Relaxed structures: CsNaHgTe2

Films of CsNaHgTe2 with (100) faces were cut to different thicknesses. Each has the bulk's composition, and bare surfaces. The in-plane lattice was held at the bulk's, and all atoms relaxed.

CsNaHgTe2 (I-4m2), relaxed in WC (SIESTA):
{"group": "I-4m2", "cell": {"a": 4.746, "c": 15.374}, "sites": [["Cs", "2a", 0, 0, 0], ["Hg", "2d", 0, 0.5, 0.75], ["Na", "2c", 0, 0.5, 0.25], ["Te", "4e", 0, 0, 0.3657]]}

The (100) surface of CsNaHgTe2 (I-4m2), 4.8 Å film, relaxed in HSE06 (our DFT code):
10
Lattice="15.8616 0 0 0 4.8205 0 0 0 15.3792" pbc="T T F"
Na 11.945 0 4.318
Te 13.64 2.41 4.615
Cs 15.82 0 6.535
Hg 11.66 2.41 6.518
Te 10.381 0 7.243
Te 2.45 2.41 8.136
Cs 7.89 2.41 8.845
Hg 3.729 0 8.861
Te 5.709 0 10.765
Na 4.015 2.41 11.061

The (100) surface of CsNaHgTe2 (I-4m2), 4.8 Å film, relaxed in PBEsol (our DFT code):
10
Lattice="15.3072 0 0 0 4.7587 0 0 0 15.3792" pbc="T T F"
Na 11.453 0 4.399
Te 13.198 2.379 4.592
Hg 11.317 2.379 6.577
Cs 15.136 0 6.695
Te 10.124 0 7.452
Te 2.47 2.379 7.927
Cs 7.483 2.379 8.684
Hg 3.663 0 8.802
Te 5.545 0 10.788
Na 3.8 2.379 10.98

The (100) surface of CsNaHgTe2 (I-4m2), 4.8 Å film, relaxed in r2SCAN (our DFT code):
10
Lattice="15.8051 0 0 0 4.8131 0 0 0 15.3792" pbc="T T F"
Na 11.86 0 4.391
Te 13.59 2.407 4.59
Hg 11.673 2.407 6.56
Cs 15.662 0 6.661
Te 10.436 0 7.388
Te 2.533 2.407 7.991
Cs 7.759 2.407 8.719
Hg 3.77 0 8.819
Te 5.688 0 10.79
Na 3.957 2.407 10.988

The (100) surface of CsNaHgTe2 (I-4m2), 7.1 Å film, relaxed in HSE06 (our DFT code):
15
Lattice="15.8616 0 0 0 4.8205 0 0 0 17.7584" pbc="T T F"
Te 2.748 2.41 5.902
Na 11.855 0 6.41
Te 13.449 2.41 6.427
Hg 3.818 0 6.706
Cs 8.006 2.41 6.807
Te 5.762 0 8.879
Te 9.989 0 8.879
Cs 15.371 0 8.879
Na 3.816 2.41 8.879
Hg 12.206 2.41 8.879
Cs 8.006 2.41 10.951
Hg 3.818 0 11.052
Na 11.855 0 11.348
Te 13.449 2.41 11.331
Te 2.748 2.41 11.857

The (100) surface of CsNaHgTe2 (I-4m2), 7.1 Å film, relaxed in PBEsol (our DFT code):
15
Lattice="15.3072 0 0 0 4.7587 0 0 0 17.7584" pbc="T T F"
Te 2.496 2.379 5.958
Na 11.5 0 6.399
Te 13.118 2.379 6.457
Hg 3.606 0 6.76
Cs 7.703 2.379 6.827
Te 5.591 0 8.879
Te 9.662 0 8.879
Cs 14.943 0 8.879
Na 3.606 2.379 8.879
Hg 11.809 2.379 8.879
Cs 7.703 2.379 10.931
Hg 3.606 0 10.999
Te 13.118 2.379 11.301
Na 11.5 0 11.359
Te 2.496 2.379 11.801

The (100) surface of CsNaHgTe2 (I-4m2), 7.1 Å film, relaxed in r2SCAN (our DFT code):
15
Lattice="15.8051 0 0 0 4.8131 0 0 0 17.7584" pbc="T T F"
Te 2.545 2.407 6.008
Te 13.488 2.407 6.4
Na 11.869 0 6.468
Hg 3.673 0 6.777
Cs 7.99 2.407 6.8
Te 5.724 0 8.879
Te 9.976 0 8.879
Cs 15.48 0 8.879
Na 3.812 2.407 8.879
Hg 12.317 2.407 8.879
Hg 3.673 0 10.981
Cs 7.99 2.407 10.958
Na 11.869 0 11.29
Te 13.488 2.407 11.358
Te 2.545 2.407 11.75

The (100) surface of CsNaHgTe2 (I-4m2), 9.5 Å film, relaxed in HSE06 (our DFT code):
20
Lattice="15.8616 0 0 0 4.8205 0 0 0 20.1377" pbc="T T F"
Na 12.017 0 4.32
Te 13.687 2.41 4.747
Hg 11.751 2.41 6.688
Te 10.113 0 6.918
Cs 15.654 0 6.916
Te 3.083 2.41 7.381
Cs 7.331 2.41 7.981
Hg 3.999 0 8.482
Na 11.785 0 9.436
Te 13.679 2.41 9.494
Te 5.749 0 10.644
Na 3.854 2.41 10.701
Hg 11.93 2.41 11.656
Cs 15.262 0 12.157
Te 11.014 0 12.757
Te 2.182 2.41 13.22
Cs 7.723 2.41 13.222
Hg 3.821 0 13.449
Te 5.756 0 15.391
Na 4.087 2.41 15.818

The (100) surface of CsNaHgTe2 (I-4m2), 9.5 Å film, relaxed in PBEsol (our DFT code):
20
Lattice="15.3072 0 0 0 4.7587 0 0 0 20.1377" pbc="T T F"
Na 11.553 0 4.378
Te 13.261 2.379 4.792
Hg 11.397 2.379 6.807
Te 9.706 0 6.93
Cs 15.118 0 6.939
Te 2.988 2.379 7.385
Cs 7.07 2.379 8.043
Hg 3.884 0 8.52
Te 13.227 2.379 9.415
Na 11.292 0 9.456
Te 5.574 0 10.723
Na 3.638 2.379 10.682
Hg 11.538 2.379 11.617
Cs 14.723 0 12.095
Te 10.642 0 12.753
Te 2.052 2.379 13.207
Cs 7.465 2.379 13.198
Hg 3.744 0 13.33
Te 5.607 0 15.346
Na 3.9 2.379 15.759

The (100) surface of CsNaHgTe2 (I-4m2), 9.5 Å film, relaxed in r2SCAN (our DFT code):
20
Lattice="15.8051 0 0 0 4.8131 0 0 0 20.1377" pbc="T T F"
Na 11.954 0 4.351
Te 13.655 2.407 4.734
Hg 11.737 2.407 6.701
Te 10.065 0 6.932
Cs 15.611 0 6.938
Te 3.056 2.407 7.401
Cs 7.272 2.407 7.949
Hg 3.989 0 8.512
Na 11.738 0 9.442
Te 13.655 2.407 9.47
Te 5.752 0 10.668
Na 3.836 2.407 10.696
Hg 11.892 2.407 11.626
Cs 15.175 0 12.188
Te 10.959 0 12.737
Te 2.163 2.407 13.206
Cs 7.709 2.407 13.2
Hg 3.834 0 13.436
Te 5.752 0 15.404
Na 4.052 2.407 15.787

The (100) surface of CsNaHgTe2 (I-4m2), 11.9 Å film, relaxed in HSE06 (our DFT code):
25
Lattice="15.8616 0 0 0 4.8205 0 0 0 22.5169" pbc="T T F"
Te 3.665 2.41 5.417
Na 12.056 0 6.16
Hg 4.309 0 6.597
Te 13.66 2.41 6.557
Cs 7.631 2.41 6.842
Te 10.008 0 8.55
Na 3.752 2.41 8.728
Hg 11.854 2.41 8.656
Cs 15.334 0 8.917
Te 5.622 0 9.146
Hg 3.61 0 11.258
Na 11.457 0 11.258
Te 1.977 2.41 11.258
Cs 8.085 2.41 11.258
Te 13.222 2.41 11.258
Te 5.622 0 13.371
Cs 15.334 0 13.6
Na 3.752 2.41 13.789
Hg 11.854 2.41 13.861
Te 10.008 0 13.967
Cs 7.631 2.41 15.675
Hg 4.309 0 15.92
Te 13.66 2.41 15.96
Na 12.056 0 16.357
Te 3.665 2.41 17.1

The (100) surface of CsNaHgTe2 (I-4m2), 11.9 Å film, relaxed in PBEsol (our DFT code):
25
Lattice="15.3072 0 0 0 4.7587 0 0 0 22.5169" pbc="T T F"
Te 3.473 2.379 5.516
Na 11.609 0 6.189
Te 13.24 2.379 6.579
Hg 4.16 0 6.708
Cs 7.335 2.379 6.877
Te 9.618 0 8.595
Hg 11.46 2.379 8.693
Na 3.588 2.379 8.789
Cs 14.848 0 8.918
Te 5.494 0 9.221
Hg 3.423 0 11.258
Na 11.091 0 11.258
Te 1.774 2.379 11.258
Cs 7.846 2.379 11.258
Te 12.862 2.379 11.258
Te 5.494 0 13.296
Cs 14.848 0 13.598
Na 3.588 2.379 13.728
Hg 11.46 2.379 13.823
Te 9.618 0 13.922
Cs 7.335 2.379 15.64
Hg 4.16 0 15.809
Te 13.24 2.379 15.938
Na 11.609 0 16.328
Te 3.473 2.379 17.001

The (100) surface of CsNaHgTe2 (I-4m2), 11.9 Å film, relaxed in r2SCAN (our DFT code):
25
Lattice="15.8051 0 0 0 4.8131 0 0 0 22.5169" pbc="T T F"
Te 3.528 2.407 5.495
Na 12.001 0 6.184
Te 13.633 2.407 6.524
Hg 4.252 0 6.654
Cs 7.576 2.407 6.826
Te 9.972 0 8.563
Hg 11.854 2.407 8.654
Na 3.746 2.407 8.767
Cs 15.34 0 8.895
Te 5.631 0 9.17
Hg 3.58 0 11.258
Na 11.456 0 11.258
Te 1.927 2.407 11.258
Cs 8.106 2.407 11.258
Te 13.232 2.407 11.258
Te 5.631 0 13.347
Cs 15.34 0 13.622
Na 3.746 2.407 13.75
Hg 11.854 2.407 13.863
Te 9.972 0 13.954
Cs 7.576 2.407 15.691
Hg 4.252 0 15.863
Te 13.633 2.407 15.993
Na 12.001 0 16.333
Te 3.528 2.407 17.022

The (100) surface of CsNaHgTe2 (I-4m2), 11.9 Å film, relaxed in WC (SIESTA):
25
Lattice="15.3703 0 0 0 4.747 0 0 0 22.5169" pbc="T T F"
Te 3.528 2.373 5.496
Na 11.628 0 6.188
Te 13.289 2.373 6.537
Hg 4.217 0 6.756
Cs 7.324 2.373 6.863
Te 9.639 0 8.593
Hg 11.503 2.373 8.69
Na 3.627 2.373 8.811
Cs 14.867 0 8.885
Te 5.559 0 9.26
Hg 3.427 0 11.258
Na 11.134 0 11.258
Te 1.749 2.373 11.258
Cs 7.901 2.373 11.258
Te 12.93 2.373 11.258
Te 5.559 0 13.257
Cs 14.867 0 13.632
Na 3.627 2.373 13.706
Hg 11.503 2.373 13.827
Te 9.639 0 13.924
Cs 7.324 2.373 15.654
Hg 4.217 0 15.761
Te 13.289 2.373 15.98
Na 11.628 0 16.329
Te 3.528 2.373 17.021
